Relaxed crystal structures

Cd36BSe24S12 (P1), no spin, relaxed in r2SCAN+rVV10:
{"group": "P1", "cell": {"a": 12.928, "b": 12.762, "c": 14.142, "alpha": 88.58, "beta": 79.22, "gamma": 59.63}, "sites": [["B", "1a", 0.9873, 0.5273, 0.452], ["Cd", "1a", 0.0012, 0.0765, -0.001], ["Cd", "1a", 0.3397, 0.4076, 0.0135], ["Cd", "1a", 0.6605, 0.7471, -0.006], ["Cd", "1a", 0.1262, 0.511, 0.5228], ["Cd", "1a", 0.3302, 0.9217, 0.4986], ["Cd", "1a", 0.6776, 0.2396, 0.5013], ["Cd", "1a", 0.8277, 0.0045, 0.2504], ["Cd", "1a", 0.1634, 0.3301, 0.2494], ["Cd", "1a", 0.4741, 0.6772, 0.2438], ["Cd", "1a", 0.8441, 0.5126, 0.7342], ["Cd", "1a", 0.172, 0.8374, 0.75], ["Cd", "1a", 0.51, 0.1676, 0.7521], ["Cd", "1a", 0.825, 0.327, 0.2509], ["Cd", "1a", 0.1414, 0.659, 0.2702], ["Cd", "1a", 0.4889, 1.0005, 0.2564], ["Cd", "1a", 0.8391, 0.8269, 0.7515], ["Cd", "1a", 0.1681, 0.1634, 0.7561], ["Cd", "1a", 0.5078, 0.4915, 0.7581], ["Cd", "1a", 0.9974, 0.7577, 0.0083], ["Cd", "1a", 0.3291, 0.0911, 0.0063], ["Cd", "1a", 0.6688, 0.4255, -0.0013], ["Cd", "1a", 1.0042, 0.2529, 0.4977], ["Cd", "1a", 0.3606, 0.5942, 0.5076], ["Cd", "1a", 0.6969, 0.8988, 0.5071], ["Cd", "1a", 0.006, 0.4139, 0.0011], ["Cd", "1a", 0.3309, 0.743, 0.0079], ["Cd", "1a", 0.6746, 0.078, 0.0072], ["Cd", "1a", 0.0095, 0.9073, 0.5114], ["Cd", "1a", 0.3735, 0.2196, 0.5076], ["Cd", "1a", 0.6615, 0.6002, 0.4889], ["Cd", "1a", 0.8042, 0.6746, 0.2459], ["Cd", "1a", 0.1673, 0.9897, 0.2544], ["Cd", "1a", 0.5041, 0.3323, 0.2594], ["Cd", "1a", 0.8465, 0.1638, 0.7576], ["Cd", "1a", 0.1879, 0.4947, 0.7809], ["Cd", "1a", 0.5046, 0.8311, 0.7559], ["Se", "1a", 0.2071, 0.9777, 0.0645], ["Se", "1a", 0.55, 0.3119, 0.0692], ["Se", "1a", 0.8692, 0.6487, 0.0581], ["Se", "1a", 0.3053, 0.4367, 0.5975], ["Se", "1a", 0.538, 0.8239, 0.5646], ["Se", "1a", 0.8845, 0.1431, 0.5668], ["Se", "1a", 0.0313, 0.8937, 0.3206], ["Se", "1a", 0.3663, 0.2351, 0.3204], ["Se", "1a", 0.6846, 0.5628, 0.304], ["Se", "1a", 0.0455, 0.4003, 0.8082], ["Se", "1a", 0.3764, 0.7256, 0.8171], ["Se", "1a", 0.7176, 0.0587, 0.8166], ["Se", "1a", 0.0355, 0.2261, 0.31], ["Se", "1a", 0.3563, 0.5653, 0.3238], ["Se", "1a", 0.6992, 0.9004, 0.3179], ["Se", "1a", 0.0463, 0.7309, 0.818], ["Se", "1a", 0.3774, 0.0662, 0.8154], ["Se", "1a", 0.7238, 0.4007, 0.8071], ["Se", "1a", 0.2001, 0.6406, 0.0784], ["Se", "1a", 0.5395, 0.9783, 0.0656], ["Se", "1a", 0.8767, 0.3099, 0.061], ["Se", "1a", 0.2085, 0.1544, 0.5646], ["Se", "1a", 0.5687, 0.4713, 0.5672], ["Se", "1a", 0.9066, 0.7766, 0.5633], ["S", "1a", 0.2042, 0.3169, 0.0669], ["S", "1a", 0.5353, 0.6489, 0.0611], ["S", "1a", 0.8747, 0.9811, 0.0674], ["S", "1a", 0.2145, 0.8152, 0.5663], ["S", "1a", 0.5713, 0.124, 0.5683], ["S", "1a", 0.8765, 0.4961, 0.5292], ["S", "1a", -0.001, 0.5605, 0.3248], ["S", "1a", 0.3666, 0.8968, 0.3151], ["S", "1a", 0.7043, 0.2262, 0.3185], ["S", "1a", 0.0477, 0.0598, 0.8154], ["S", "1a", 0.3937, 0.3854, 0.8307], ["S", "1a", 0.7095, 0.7299, 0.8092]]}

Cd3Se2S (Cc), relaxed in r2SCANh:
{"group": "Cc", "cell": {"a": 7.397, "b": 12.818, "c": 7.393, "beta": 109.42}, "sites": [["Cd", "4a", 0, 0.0781, 0], ["Cd", "4a", 0.003, 0.2441, 0.5121], ["Cd", "4a", 0.0159, 0.4163, 0.0123], ["Se", "4a", 0.3804, 0.0838, 0.1327], ["Se", "4a", 0.3818, 0.2521, 0.6329], ["S", "4a", 0.3812, 0.4185, 0.1334]]}
